Relaxed crystal structures

Ta4Ge (I4/mmm), relaxed in r2SCAN:
{"group": "I4/mmm", "cell": {"a": 3.859, "c": 23.781}, "sites": [["Ta", "2a", 0, 0, 0], ["Ta", "2b", 0, 0, 0.5], ["Ta", "4e", 0, 0, 0.2051], ["Ta", "8g", 0, 0.5, 0.1016], ["Ge", "4e", 0, 0, 0.3155]]}

Ta4Ge (Cmmm), relaxed in r2SCAN:
{"group": "Cmmm", "cell": {"a": 5.192, "b": 19.361, "c": 5.187}, "sites": [["Ge", "4i", 0, 0.1256, 0], ["Ge", "2c", 0.5, 0, 0.5], ["Ta", "4e", 0.25, 0.25, 0], ["Ta", "4j", 0, 0.2139, 0.5], ["Ta", "4j", 0, 0.0675, 0.5], ["Ta", "4g", 0.2487, 0, 0], ["Ta", "8n", 0, 0.3664, 0.2534]]}

Ta3Ge (Pm-3n), no spin, relaxed in r2SCAN:
{"group": "Pm-3n", "cell": {"a": 5.147}, "sites": [["Ge", "2a", 0, 0, 0], ["Ta", "6c", 0.25, 0, 0.5]]}

Ta4Ge (R-3m), relaxed in r2SCAN:
{"group": "R-3m", "cell": {"a": 4.652, "c": 13.994}, "sites": [["Ge", "3a", 0, 0, 0], ["Ta", "6c", 0, 0, 0.2011], ["Ta", "6c", 0, 0, 0.4024]]}

Ta26Ge (Im-3m), no spin, relaxed in r2SCAN:
{"group": "Im-3m", "cell": {"a": 9.9}, "sites": [["Ge", "2a", 0, 0, 0], ["Ta", "16f", 0.1667, 0.1667, 0.1667], ["Ta", "12e", 0.3354, 0, 0], ["Ta", "24h", 0, 0.3332, 0.3332]]}

Ta4Ge (I-4), relaxed in r2SCAN:
{"group": "I-4", "cell": {"a": 10.344, "c": 26.382}, "sites": [["Ta", "8g", 0.0842, 0.0943, 0.0449], ["Ta", "8g", 0.0863, 0.0974, 0.2443], ["Ta", "8g", 0.0895, 0.0937, 0.4276], ["Ta", "8g", 0.0866, 0.1018, 0.6534], ["Ta", "8g", 0.0852, 0.096, 0.8467], ["Ta", "8g", 0.3518, 0.0137, 0.1963], ["Ta", "8g", 0.3554, 0.0126, 0.3987], ["Ta", "8g", 0.3548, 0.007, 0.6003], ["Ta", "8g", 0.3521, 0.0124, 0.7986], ["Ta", "8g", 0.3617, 0.0036, 0.9986], ["Ta", "8g", 0.1898, 0.2093, 0.1535], ["Ta", "8g", 0.198, 0.2183, 0.3468], ["Ta", "8g", 0.2065, 0.2171, 0.5579], ["Ta", "8g", 0.1907, 0.2136, 0.7517], ["Ta", "8g", 0.2059, 0.2135, 0.9533], ["Ge", "8g", 0.2879, 0.0184, 0.0965], ["Ge", "8g", 0.2959, 0.0257, 0.2953], ["Ta", "8g", 0.2611, 0.003, 0.5001], ["Ge", "8g", 0.2939, 0.0205, 0.6997], ["Ge", "8g", 0.2896, 0.016, 0.8983]]}

Ta4Ge (P2), relaxed in r2SCAN:
{"group": "P2", "cell": {"a": 10.281, "b": 5.229, "c": 21.542, "beta": 79.98}, "sites": [["Ta", "2e", 0.0674, 0.72, 0.0477], ["Ta", "2e", 0.8882, 0.2197, 0.0417], ["Ta", "2e", 0.1508, 0.2331, 0.1028], ["Ta", "2e", 0.7599, 0.7375, 0.0912], ["Ta", "2e", 0.3467, 0.471, 0.0082], ["Ta", "2e", 0.9262, 0.9716, 0.1724], ["Ge", "2e", 0.29, 0.9674, 0.0128], ["Ge", "2e", 0.9251, 0.4687, 0.144], ["Ta", "2e", 0.4811, 0.2899, 0.2819], ["Ta", "2e", 0.337, 0.2745, 0.1906], ["Ta", "2e", 0.3136, 0.7643, 0.2818], ["Ta", "2e", 0.5338, 0.7897, 0.1968], ["Ta", "2e", 0.5588, 0.7726, 0.3328], ["Ta", "2e", 0.2529, 0.7594, 0.1407], ["Ta", "2e", 0.2009, 0.2706, 0.3256], ["Ta", "2e", 0.6617, 0.2673, 0.1473], ["Ta", "2e", 0.7677, 0.5423, 0.2497], ["Ta", "2e", 0.0542, 0.5134, 0.2425], ["Ta", "2e", 0.4889, 0.0279, 0.0714], ["Ge", "2e", 0.7127, 0.0494, 0.2541], ["Ge", "2e", 0.1122, 0.0096, 0.239], ["Ge", "2e", 0.4905, 0.5331, 0.098], ["Ta", "2e", 0.3472, 0.0179, 0.4136], ["Ta", "2e", 0.3439, 0.52, 0.4159], ["Ta", "2e", 0.8848, 1.0322, 0.3349], ["Ge", "2e", 0.8683, 0.5371, 0.3629], ["Ta", "2e", 0.1036, 0.768, 0.3765], ["Ta", "2e", 0.6243, 0.2745, 0.3738], ["Ta", "2e", 0.0634, 0.2615, 0.4412], ["Ta", "2e", 0.8777, 0.764, 0.4841], ["Ta", "2e", 0.7727, 0.254, 0.4653], ["Ta", "2e", 0.6214, 0.7659, 0.4531], ["Ge", "1d", 0.5, 0.2662, 0.5]]}

Ta4Ge (P4/nbm), relaxed in r2SCAN:
{"group": "P4/nbm", "origin": 1, "cell": {"a": 6.574, "c": 28.205}, "sites": [["Ge", "2a", 0, 0, 0], ["Ta", "8m", 0.1603, 0.6603, 0.0414], ["Ta", "4g", 0, 0, 0.1059], ["Ge", "8m", 0.3637, 0.8637, 0.108], ["Ta", "8m", 0.1595, 0.6595, 0.1743], ["Ge", "4g", 0, 0, 0.2154], ["Ta", "8m", 0.3139, 0.8139, 0.258], ["Ta", "4g", 0, 0, 0.32], ["Ta", "4h", 0, 0.5, 0.3283], ["Ta", "8m", 0.2536, 0.7536, 0.3821], ["Ta", "4g", 0, 0, 0.4407], ["Ta", "4h", 0, 0.5, 0.4403], ["Ta", "4f", 0.25, 0.25, 0.5]]}

Ta4Ge (C2), relaxed in r2SCAN:
{"group": "C2", "cell": {"a": 14.656, "b": 5.212, "c": 37.595, "beta": 102}, "sites": [["Ta", "4c", 0.0928, 0.7748, 0.0031], ["Ta", "4c", 0.2052, 0.2431, 0.0048], ["Ta", "4c", 0.0118, 0.2327, 0.0363], ["Ta", "4c", 0.0308, 0.7624, 0.0802], ["Ta", "4c", 0.2094, 0.9884, 0.0729], ["Ta", "4c", 0.8519, 0.0172, 0.0674], ["Ge", "4c", 0.1662, 0.4862, 0.0629], ["Ge", "4c", 0.8693, 0.5199, 0.0524], ["Ta", "4c", 0.1995, 0.2737, 0.2013], ["Ta", "4c", 0.3115, 0.7436, 0.2029], ["Ta", "4c", 0.1181, 0.7331, 0.2344], ["Ta", "4c", 0.1366, 0.2617, 0.2782], ["Ta", "4c", 0.316, 0.4873, 0.2709], ["Ta", "4c", 0.9572, 0.5194, 0.2651], ["Ge", "4c", 0.2724, 0.9849, 0.2615], ["Ge", "4c", 0.9756, 0.0212, 0.2505], ["Ta", "4c", 0.0138, 0.275, 0.195], ["Ta", "4c", 0.9013, 0.7439, 0.1934], ["Ta", "4c", 0.0947, 0.7324, 0.1619], ["Ta", "4c", 0.0757, 0.2624, 0.1179], ["Ta", "4c", 0.897, 0.4876, 0.1252], ["Ta", "4c", 0.2549, 0.517, 0.1308], ["Ge", "4c", 0.9405, 0.9856, 0.1352], ["Ge", "4c", 0.2371, 0.0197, 0.1457], ["Ta", "4c", 0.1147, 0.7678, 0.3923], ["Ta", "4c", 1.0056, 0.2534, 0.3919], ["Ta", "4c", 0.2006, 0.2268, 0.3594], ["Ta", "4c", 0.1805, 0.7617, 0.3158], ["Ta", "4c", 1.0022, 0.9853, 0.3235], ["Ta", "4c", 0.3623, 0.0213, 0.3296], ["Ge", "4c", 0.0466, 0.4807, 0.3325], ["Ge", "4c", 0.3415, 0.5228, 0.3435], ["Ta", "4c", 0.3029, 0.7619, 0.4003], ["Ta", "4c", 0.4107, 0.2454, 0.4012], ["Ta", "4c", 0.2311, 0.2443, 0.4329], ["Ta", "4c", 0.2496, 0.757, 0.48], ["Ta", "4c", 0.4139, 0.9248, 0.4679], ["Ta", "4c", 0.4069, 0.4228, 0.4709], ["Ta", "4c", 0.0808, 0.0509, 0.4585], ["Ta", "4c", 0.0832, 0.5486, 0.4574]]}

Ta4Ge (P2), relaxed in r2SCAN:
{"group": "P2", "cell": {"a": 9.981, "b": 5.271, "c": 21.021, "beta": 73.89}, "sites": [["Ta", "2e", 0.0541, 0.7004, 0.0512], ["Ta", "2e", 0.8748, 0.202, 0.0445], ["Ta", "2e", 0.1265, 0.2208, 0.1098], ["Ta", "2e", 0.7331, 0.72, 0.0953], ["Ta", "2e", 0.3459, 0.4536, 0.008], ["Ta", "2e", 0.8755, 0.9523, 0.1807], ["Ge", "2e", 0.2875, 0.95, 0.016], ["Ge", "2e", 0.8849, 0.4507, 0.1527], ["Ta", "2e", 0.4075, 0.2854, 0.3097], ["Ta", "2e", 0.2953, 0.2718, 0.2056], ["Ta", "2e", 0.2288, 0.7588, 0.3039], ["Ta", "2e", 0.4791, 0.7687, 0.212], ["Ta", "2e", 0.4846, 0.7575, 0.3691], ["Ta", "2e", 0.2205, 0.7511, 0.1498], ["Ta", "2e", 0.0992, 0.2712, 0.3459], ["Ta", "2e", 0.6192, 0.252, 0.1602], ["Ta", "2e", 0.6958, 0.5176, 0.2643], ["Ta", "2e", -0.0063, 0.5279, 0.2547], ["Ta", "2e", 0.4765, 0.019, 0.0772], ["Ge", "2e", 0.6398, 0.024, 0.2717], ["Ge", "2e", 0.0583, 0.0235, 0.2449], ["Ge", "2e", 0.4656, 0.5225, 0.1046], ["Ta", "2e", 0.2285, 0.0112, 0.428], ["Ta", "2e", 0.2298, 0.5164, 0.4334], ["Ta", "2e", 0.8167, 0.994, 0.3418], ["Ge", "2e", 0.7797, 0.4947, 0.3737], ["Ta", "2e", -0.0384, 0.7519, 0.4289], ["Ta", "2e", 0.5195, 0.2628, 0.4297], ["Ta", "2e", 0.8996, 0.238, 0.4572], ["Ta", "2e", 0.6409, 0.788, 0.48]]}

Ta4Ge (P21/c), relaxed in r2SCAN:
{"group": "P2_1/n", "cell": {"a": 10.295, "b": 5.248, "c": 26.164, "beta": 92.35}, "sites": [["Ta", "4e", 0.3429, 0.291, 0.1394], ["Ta", "4e", 0.1725, 0.2798, 0.059], ["Ta", "4e", 0.1759, 0.7689, 0.1362], ["Ta", "4e", 0.3508, 0.7815, 0.0642], ["Ta", "4e", 0.44, 0.777, 0.1843], ["Ta", "4e", 0.0636, 0.7661, 0.0149], ["Ta", "4e", 0.067, 0.2724, 0.1753], ["Ta", "4e", 0.4623, 0.2634, 0.0228], ["Ta", "4e", 0.6098, 0.5308, 0.1048], ["Ta", "4e", 0.9145, 0.5259, 0.0879], ["Ta", "4e", 0.742, 0.9731, 0.04], ["Ta", "4e", 0.7741, 0.9743, 0.1525], ["Ge", "4e", 0.5481, 0.028, 0.1065], ["Ge", "4e", 0.9706, 0.0254, 0.0909], ["Ge", "4e", 0.7244, 0.4676, 0.0186], ["Ge", "4e", 0.8075, 0.4713, 0.173], ["Ta", "4e", 0.9992, 0.77, 0.2075], ["Ta", "4e", 0.572, 0.2642, 0.1978], ["Ta", "4e", 0.8192, 0.2286, 0.2589], ["Ta", "4e", 0.254, 0.0326, 0.2486]]}

Ta4Ge (C2), relaxed in r2SCAN:
{"group": "I2", "cell": {"a": 10.388, "b": 5.192, "c": 39.561, "beta": 92.36}, "sites": [["Ta", "4c", 0.0753, 0.2402, 0.0283], ["Ta", "4c", 0.8933, 0.7635, 0.0242], ["Ta", "4c", 0.1624, 0.7627, 0.0547], ["Ta", "4c", 0.8, 0.2663, 0.0506], ["Ta", "4c", 0.3635, 0.9979, 0.0198], ["Ge", "4c", 0.2894, 0.4805, 0.0142], ["Ta", "4c", 0.5432, 0.4679, 0.0335], ["Ge", "4c", 0.6077, -0.0521, 0.0442], ["Ta", "4c", -0.0141, 0.0043, 0.0933], ["Ta", "4c", -0.01, 0.505, 0.0925], ["Ta", "4c", 0.2496, 0.2469, 0.0889], ["Ta", "4c", 0.7265, 0.7419, 0.0979], ["Ta", "4c", 0.4173, 0.7767, 0.0843], ["Ta", "4c", 0.5631, 0.2575, 0.0951], ["Ta", "4c", 0.0716, 0.725, 0.2135], ["Ta", "4c", 0.9079, 0.7377, 0.1582], ["Ta", "4c", 0.894, 0.2672, 0.2061], ["Ta", "4c", 0.0857, 0.2559, 0.159], ["Ta", "4c", 0.1792, 0.2478, 0.2411], ["Ta", "4c", 0.8098, 0.2555, 0.131], ["Ta", "4c", 0.7825, 0.7319, 0.2331], ["Ta", "4c", 0.1871, 0.7546, 0.1329], ["Ta", "4c", 0.3421, 0.4839, 0.1964], ["Ta", "4c", 0.6277, 0.4918, 0.1744], ["Ge", "4c", 0.2727, 0.9771, 0.1924], ["Ge", "4c", 0.6971, 0.9807, 0.1768], ["Ta", "4c", 0.5095, 0.0174, 0.221], ["Ta", "4c", 0.459, -0.0336, 0.1492], ["Ge", "4c", 0.5414, 0.5213, 0.238], ["Ge", "4c", 0.4045, 0.4697, 0.1357]]}

Ta4Ge (C2), relaxed in r2SCAN:
{"group": "I2", "cell": {"a": 10.284, "b": 5.214, "c": 53.316, "beta": 79.87}, "sites": [["Ta", "4c", 0.0238, 0.7389, 0.3183], ["Ta", "4c", 0.8436, 0.2376, 0.3162], ["Ta", "4c", 0.1113, 0.2519, 0.3407], ["Ta", "4c", 0.7148, 0.7505, 0.3366], ["Ta", "4c", 0.305, 0.4872, 0.3019], ["Ta", "4c", 0.8895, 0.9894, 0.3691], ["Ge", "4c", 0.2444, 0.9851, 0.3034], ["Ge", "4c", 0.885, 0.4857, 0.3573], ["Ta", "4c", 0.8894, 0.7222, 0.2797], ["Ta", "4c", 0.0677, 0.2661, 0.2826], ["Ta", "4c", 0.8012, 0.2517, 0.257], ["Ta", "4c", 0.204, 0.7377, 0.2613], ["Ta", "4c", 0.605, 0.483, 0.2968], ["Ta", "4c", 0.0311, 0.5117, 0.2297], ["Ge", "4c", 0.6676, 0.978, 0.2941], ["Ge", "4c", 0.0325, 1.0135, 0.2417], ["Ta", "4c", 0.4282, 0.2878, 0.4152], ["Ta", "4c", 0.2917, 0.2842, 0.3783], ["Ta", "4c", 0.2666, 0.7637, 0.4151], ["Ta", "4c", 0.4797, 0.7888, 0.3793], ["Ta", "4c", 0.5181, 0.7677, 0.4331], ["Ta", "4c", 0.2074, 0.7721, 0.357], ["Ta", "4c", 0.1237, 0.2871, 0.4389], ["Ta", "4c", 0.6134, 0.2749, 0.3583], ["Ta", "4c", 0.7212, 0.5409, 0.3993], ["Ta", "4c", 0.015, 0.5225, 0.397], ["Ta", "4c", 0.4425, 0.0295, 0.3279], ["Ge", "4c", 0.661, 0.0476, 0.3995], ["Ge", "4c", 0.0763, 0.0229, 0.3974], ["Ge", "4c", 0.4383, 0.534, 0.3394], ["Ta", "4c", 0.3148, -0.0065, 0.4688], ["Ta", "4c", 0.3253, 0.4913, 0.4684], ["Ta", "4c", 0.8424, 0.011, 0.4278], ["Ge", "4c", 0.8433, 0.513, 0.4419], ["Ta", "4c", 0.0582, 0.7929, 0.4523], ["Ta", "4c", 0.5944, 0.2571, 0.4488], ["Ta", "4c", 0.8739, 0.6674, 0.4927], ["Ta", "4c", 0.7814, 0.1766, 0.48], ["Ta", "4c", 0.6113, 0.72, 0.4797], ["Ta", "2b", 0, 0.1564, 0.5], ["Ta", "2a", 0.5, 0.2173, 0.5]]}

Ta4Ge (Pnnm), relaxed in r2SCAN:
{"group": "Pnnm", "cell": {"a": 10.094, "b": 9.96, "c": 5.207}, "sites": [["Ge", "2a", 0, 0, 0], ["Ge", "4g", 0.7263, 0.0644, 0], ["Ta", "4g", 0.0699, 0.7473, 0], ["Ta", "4g", 0.3944, 0.3977, 0], ["Ta", "4g", 0.4617, 0.1312, 0], ["Ta", "4g", 0.1265, 0.4668, 0], ["Ta", "8h", 0.1816, 0.1869, 0.2516]]}

Ta4Ge (Pmn21), relaxed in r2SCAN:
{"group": "Pmn2_1", "cell": {"a": 5.2, "b": 10.008, "c": 10.017}, "sites": [["Ta", "2a", 0, 0.7432, 0], ["Ge", "2a", 0, 0.8114, 0.7361], ["Ge", "2a", 0, 0.6923, 0.2702], ["Ge", "2a", 0, 0.4804, 0.0592], ["Ta", "2a", 0, 0.0078, 0.9309], ["Ta", "2a", 0, 0.1475, 0.3981], ["Ta", "2a", 0, 0.3535, 0.6026], ["Ta", "2a", 0, 0.8796, 0.47], ["Ta", "2a", 0, 0.6193, 0.5321], ["Ta", "2a", 0, 0.2173, 0.126], ["Ta", "2a", 0, 0.2822, 0.8714], ["Ta", "4b", 0.2504, 0.9288, 0.1796], ["Ta", "4b", 0.2494, 0.5622, 0.8144]]}

Ta4Ge (C2), relaxed in r2SCAN:
{"group": "C2", "cell": {"a": 52.724, "b": 10.222, "c": 5.201, "beta": 90.24}, "sites": [["Ta", "4c", 0.0183, 0.089, 0.7504], ["Ta", "4c", 0.0182, 0.9105, 0.2507], ["Ta", "4c", 0.0393, 0.1982, 0.2511], ["Ta", "4c", 0.0392, 0.8005, 0.7522], ["Ta", "2b", 0, 0.3505, 0.5], ["Ta", "2b", 0, 0.65, 0.5], ["Ge", "2a", 0, 0.2941, 0], ["Ge", "2a", 0, 0.7055, 0], ["Ta", "4c", 0.07, 0.9994, 1.0031], ["Ge", "4c", 0.0587, 0.9991, 0.5024], ["Ta", "4c", 0.1148, 0.5838, 0.2754], ["Ta", "4c", 0.0791, 0.4027, 0.2465], ["Ta", "4c", 0.1154, 0.4184, 0.7451], ["Ta", "4c", 0.0796, 0.6002, 0.7663], ["Ta", "4c", 0.1347, 0.6831, 0.763], ["Ta", "4c", 0.0586, 0.292, 0.7476], ["Ta", "4c", 0.1331, 0.3213, 0.259], ["Ta", "4c", 0.0589, 0.7086, 0.2593], ["Ta", "4c", 0.1005, 0.8587, 0.5252], ["Ta", "4c", 0.1001, 0.1418, 0.4887], ["Ta", "4c", 0.0296, 0.4997, 0.0054], ["Ge", "4c", 0.1012, 0.8038, 0.0316], ["Ge", "4c", 0.1005, 0.1981, -0.0178], ["Ge", "4c", 0.0405, 0.502, 0.507], ["Ta", "4c", 0.1684, 0.4978, 0.0057], ["Ta", "4c", 0.1689, 0.4984, 0.5108], ["Ta", "4c", 0.1357, 0.0024, 0.018], ["Ge", "4c", 0.1476, -0.001, 0.5232], ["Ta", "4c", 0.1532, 0.2399, 0.7592], ["Ta", "4c", 0.1514, 0.7623, 0.2658], ["Ta", "4c", 0.1789, 0.2184, 0.2586], ["Ta", "4c", 0.1962, 0.0578, 0.7499], ["Ta", "4c", 0.1894, 0.9435, 0.242], ["Ta", "4c", 0.1849, 0.7856, 0.7496], ["Ta", "4c", 0.2034, 0.6801, 0.2473], ["Ta", "4c", 0.2268, 0.1486, 0.2519], ["Ta", "4c", 0.2081, 0.3129, 0.7594], ["Ge", "4c", 0.2144, 0.4138, 0.2606], ["Ta", "4c", 0.2229, 0.5778, 0.7465], ["Ta", "4c", 0.2375, 0.8655, -0.0015], ["Ta", "4c", 0.2371, 0.8665, 0.4952], ["Ge", "4c", 0.2539, 0.6257, 0.2476]]}

Ta13Ge2 (Pnnm), no spin, relaxed in r2SCAN:
{"group": "Pnnm", "cell": {"a": 10.03, "b": 10.095, "c": 5.247}, "sites": [["Ta", "2a", 0, 0, 0], ["Ta", "4g", 0.1309, 0.4675, 0], ["Ta", "4g", 0.258, 0.9307, 0], ["Ta", "4g", 0.3961, 0.3973, 0], ["Ta", "4g", 0.464, 0.1262, 0], ["Ta", "8h", 0.1806, 0.1808, 0.251], ["Ge", "4g", 0.0625, 0.7331, 0]]}

Ta51Ge14 (P2), no spin, relaxed in r2SCAN:
{"group": "P2", "cell": {"a": 10.41, "b": 5.214, "c": 21.249, "beta": 79.97}, "sites": [["Ta", "2e", 0.0686, 0.72, 0.0473], ["Ta", "2e", 0.8907, 0.2206, 0.0432], ["Ta", "2e", 0.1526, 0.2296, 0.1021], ["Ta", "2e", 0.7637, 0.7346, 0.0942], ["Ta", "2e", 0.3455, 0.4704, 0.0062], ["Ta", "2e", 0.9322, 0.97, 0.1741], ["Ge", "2e", 0.2894, 0.9669, 0.0099], ["Ge", "2e", 0.9332, 0.469, 0.1467], ["Ta", "2e", 0.4872, 0.2772, 0.2797], ["Ta", "2e", 0.3319, 0.2599, 0.1925], ["Ta", "2e", 0.3186, 0.7658, 0.2802], ["Ta", "2e", 0.5323, 0.7788, 0.1966], ["Ta", "2e", 0.5584, 0.7618, 0.3324], ["Ta", "2e", 0.2463, 0.7488, 0.1433], ["Ge", "2e", 0.2323, 0.2835, 0.3243], ["Ta", "2e", 0.661, 0.2583, 0.1464], ["Ta", "2e", 0.7682, 0.5259, 0.2516], ["Ta", "2e", 0.0538, 0.4943, 0.25], ["Ta", "2e", 0.4847, 0.0129, 0.0712], ["Ge", "2e", 0.7144, 0.0308, 0.2522], ["Ge", "2e", 0.1094, -0.0067, 0.2462], ["Ge", "2e", 0.4833, 0.5175, 0.0987], ["Ta", "2e", 0.346, 0.0044, 0.4127], ["Ta", "2e", 0.3486, 0.5082, 0.4165], ["Ta", "2e", 0.8779, 1.005, 0.3377], ["Ge", "2e", 0.8707, 0.5106, 0.3656], ["Ta", "2e", 0.1049, 0.7489, 0.373], ["Ta", "2e", 0.6269, 0.2604, 0.3735], ["Ta", "2e", 0.0577, 0.2436, 0.4354], ["Ta", "2e", 0.8826, 0.7551, 0.4848], ["Ta", "2e", 0.7741, 0.2402, 0.4693], ["Ta", "2e", 0.6242, 0.7447, 0.4545], ["Ta", "1d", 0.5, 0.244, 0.5]]}

Ta4Ge (P1), relaxed in r2SCAN:
{"group": "P1", "cell": {"a": 10.325, "b": 5.246, "c": 21.383, "alpha": 90.2, "beta": 79.9, "gamma": 89.83}, "sites": [["Ta", "1a", 0.0824, 0.7933, 0.0419], ["Ta", "1a", 0.8978, 0.2929, 0.0492], ["Ta", "1a", 0.1746, 0.2759, 0.0903], ["Ta", "1a", 0.7767, 0.7799, 0.1036], ["Ta", "1a", 0.3515, 0.5418, 0.9912], ["Ta", "1a", 0.9527, 0.0439, 0.1737], ["Ge", "1a", 0.2997, 0.045, 0.9861], ["Ge", "1a", 0.9737, 0.5466, 0.1458], ["Ta", "1a", 0.4845, 0.2452, 0.2761], ["Ta", "1a", 0.3151, 0.2222, 0.1959], ["Ta", "1a", 0.3165, 0.7324, 0.2807], ["Ta", "1a", 0.5244, 0.7408, 0.1901], ["Ta", "1a", 0.5635, 0.7417, 0.3257], ["Ta", "1a", 0.2278, 0.7438, 0.149], ["Ge", "1a", 0.2321, 0.2605, 0.3262], ["Ta", "1a", 0.643, 0.2513, 0.1401], ["Ta", "1a", 0.7686, 0.4958, 0.2409], ["Ta", "1a", 0.0485, 0.4625, 0.2552], ["Ta", "1a", 0.4587, 0.9821, 0.0709], ["Ge", "1a", 0.7155, 0.9995, 0.2376], ["Ge", "1a", 0.0997, 0.9608, 0.2584], ["Ge", "1a", 0.4357, 0.4783, 0.098], ["Ta", "1a", 0.3473, 0.9858, 0.4121], ["Ta", "1a", 0.3508, 0.4918, 0.4151], ["Ta", "1a", 0.8655, 0.9964, 0.3349], ["Ge", "1a", 0.8558, 0.5043, 0.3618], ["Ta", "1a", 0.0998, 0.7266, 0.3731], ["Ta", "1a", 0.6192, 0.2432, 0.3696], ["Ta", "1a", 0.0547, 0.23, 0.4326], ["Ta", "1a", 0.8781, 0.7416, 0.4802], ["Ta", "1a", 0.7666, 0.2265, 0.4638], ["Ta", "1a", 0.6166, 0.7372, 0.4505], ["Ta", "1a", 0.4954, 0.2361, 0.4994], ["Ta", "1a", 0.9188, 0.7925, 0.9584], ["Ta", "1a", 0.1018, 0.292, 0.9521], ["Ta", "1a", 0.8268, 0.2735, 0.9089], ["Ta", "1a", 0.2249, 0.7771, 0.8963], ["Ta", "1a", 0.6474, 0.5419, 0.0089], ["Ta", "1a", 0.0511, 0.0383, 0.8268], ["Ge", "1a", 0.701, 0.0447, 0.0132], ["Ge", "1a", 0.0286, 0.5419, 0.8552], ["Ta", "1a", 0.5183, 0.2425, 0.7194], ["Ta", "1a", 0.6772, 0.2162, 0.8034], ["Ta", "1a", 0.6865, 0.7174, 0.7151], ["Ta", "1a", 0.4758, 0.734, 0.8074], ["Ta", "1a", 0.4349, 0.7372, 0.6708], ["Ta", "1a", 0.7696, 0.7398, 0.8521], ["Ta", "1a", 0.7954, 0.2345, 0.669], ["Ta", "1a", 0.3561, 0.2486, 0.8588], ["Ta", "1a", 0.2331, 0.4961, 0.7579], ["Ta", "1a", 0.9523, 0.4635, 0.7474], ["Ta", "1a", 0.5415, 0.9844, 0.9281], ["Ge", "1a", 0.2858, 0.0008, 0.759], ["Ge", "1a", 0.8963, 0.9551, 0.7451], ["Ge", "1a", 0.5615, 0.4798, 0.9017], ["Ta", "1a", 0.6502, 0.9811, 0.5835], ["Ta", "1a", 0.6492, 0.4868, 0.5824], ["Ta", "1a", 0.1216, 0.0189, 0.664], ["Ge", "1a", 0.1483, 0.5282, 0.6364], ["Ta", "1a", 0.9013, 0.7348, 0.6192], ["Ta", "1a", 0.3732, 0.2432, 0.6282], ["Ta", "1a", 0.9345, 0.2323, 0.5539], ["Ta", "1a", 0.1198, 0.7427, 0.5105], ["Ta", "1a", 0.2203, 0.2356, 0.5316], ["Ta", "1a", 0.3746, 0.7426, 0.5457]]}

Ta4Ge (P21/m), relaxed in r2SCAN:
{"group": "P2_1/m", "cell": {"a": 7.02, "b": 3.44, "c": 28.891, "beta": 92.91}, "sites": [["Ta", "2e", 0.0053, 0.25, 0.2702], ["Ta", "2e", 0.0566, 0.25, 0.04], ["Ta", "2e", 0.0963, 0.25, 0.6569], ["Ta", "2e", 0.1553, 0.25, 0.4927], ["Ta", "2e", 0.2331, 0.25, 0.3765], ["Ta", "2e", 0.2319, 0.25, 0.9329], ["Ta", "2e", 0.2891, 0.25, 0.7649], ["Ta", "2e", 0.383, 0.25, 0.2024], ["Ta", "2e", 0.4593, 0.25, 0.0856], ["Ta", "2e", 0.5642, 0.25, 0.5389], ["Ta", "2e", 0.609, 0.25, 0.308], ["Ta", "2e", 0.6557, 0.25, 0.99], ["Ta", "2e", 0.6929, 0.25, 0.7108], ["Ta", "2e", 0.7456, 0.25, 0.4231], ["Ta", "2e", 0.8206, 0.25, 0.8819], ["Ta", "2e", 0.8703, 0.25, 0.1538], ["Ge", "2e", 0.4299, 0.25, 0.8509], ["Ge", "2e", 0.4733, 0.25, 0.6276], ["Ge", "2e", 0.9128, 0.25, 0.7941], ["Ge", "2e", 0.9521, 0.25, 0.571]]}

Ta3Ge (Pnma), no spin, relaxed in r2SCAN:
{"group": "Pnma", "cell": {"a": 6.942, "b": 3.459, "c": 11.466}, "sites": [["Ta", "4c", 0.1561, 0.25, 0.981], ["Ta", "4c", 0.5548, 0.25, 0.0979], ["Ta", "4c", 0.7635, 0.25, 0.8056], ["Ge", "4c", 0.9387, 0.25, 0.18]]}
